Relaxed structures from a DFT study of a free-standing 1.84 nm thick (010) film of NiSi (Pnma); 11 atomic layers

They can include metastable forms, forms that only their symmetry keeps from distorting, and reference structures, such as a clean host or a free molecule. Many lattices were held, and may come from another functional.

A film (22 Ni and 22 Si atoms), relaxed in PBEsol:
44
Lattice="5.1166 0 0 0 5.5713 0 0 0 31.7" pbc="T T F"
Si 3.453 3.178 7.587
Si 0.895 5.179 7.587
Ni 2.626 1.053 7.661
Ni 0.067 1.732 7.661
Si 4.183 0.469 9.196
Si 1.625 2.316 9.196
Ni 5.074 3.843 9.201
Ni 2.515 4.514 9.201
Si 3.478 3.25 10.847
Si 0.92 5.107 10.847
Ni 2.605 1.043 10.879
Ni 0.047 1.743 10.879
Si 4.201 0.462 12.522
Si 1.643 2.323 12.522
Ni 5.069 3.834 12.523
Ni 2.51 4.523 12.523
Ni 2.606 1.046 14.182
Ni 0.047 1.74 14.182
Si 3.479 3.257 14.184
Si 0.921 5.1 14.184
Si 4.2 0.472 15.85
Si 1.641 2.314 15.85
Ni 5.075 3.833 15.85
Ni 2.517 4.524 15.85
Ni 2.606 1.046 17.518
Ni 0.047 1.74 17.518
Si 3.479 3.257 17.516
Si 0.921 5.1 17.516
Si 4.201 0.462 19.178
Si 1.643 2.323 19.178
Ni 5.069 3.834 19.177
Ni 2.51 4.523 19.177
Ni 2.605 1.043 20.821
Ni 0.047 1.743 20.821
Si 3.478 3.25 20.853
Si 0.92 5.107 20.853
Si 4.183 0.469 22.504
Si 1.625 2.316 22.504
Ni 5.074 3.843 22.499
Ni 2.515 4.514 22.499
Ni 2.626 1.053 24.039
Ni 0.067 1.732 24.039
Si 3.453 3.178 24.113
Si 0.895 5.179 24.113

A film (22 Ni and 22 Si atoms), relaxed in r2SCAN:
44
Lattice="5.1166 0 0 0 5.5713 0 0 0 31.7" pbc="T T F"
Si 3.452 3.169 7.584
Si 0.894 5.188 7.584
Ni 2.623 1.055 7.661
Ni 0.065 1.731 7.661
Si 4.187 0.461 9.187
Si 1.628 2.325 9.187
Ni 5.079 3.851 9.198
Ni 2.521 4.506 9.198
Si 3.474 3.242 10.849
Si 0.916 5.115 10.849
Ni 2.6 1.052 10.878
Ni 0.042 1.734 10.878
Si 4.204 0.455 12.525
Si 1.645 2.331 12.525
Ni 5.074 3.839 12.522
Ni 2.515 4.518 12.522
Ni 2.6 1.051 14.183
Ni 0.042 1.735 14.183
Si 3.475 3.247 14.184
Si 0.917 5.11 14.184
Si 4.203 0.464 15.85
Si 1.644 2.322 15.85
Ni 5.081 3.838 15.85
Ni 2.523 4.519 15.85
Ni 2.6 1.051 17.517
Ni 0.042 1.735 17.517
Si 3.475 3.247 17.516
Si 0.917 5.11 17.516
Si 4.204 0.455 19.175
Si 1.645 2.331 19.175
Ni 5.074 3.839 19.178
Ni 2.515 4.518 19.178
Ni 2.6 1.052 20.822
Ni 0.042 1.734 20.822
Si 3.474 3.242 20.851
Si 0.916 5.115 20.851
Si 4.187 0.461 22.513
Si 1.628 2.325 22.513
Ni 5.079 3.851 22.502
Ni 2.521 4.506 22.502
Ni 2.623 1.055 24.039
Ni 0.065 1.731 24.039
Si 3.452 3.169 24.116
Si 0.894 5.188 24.116
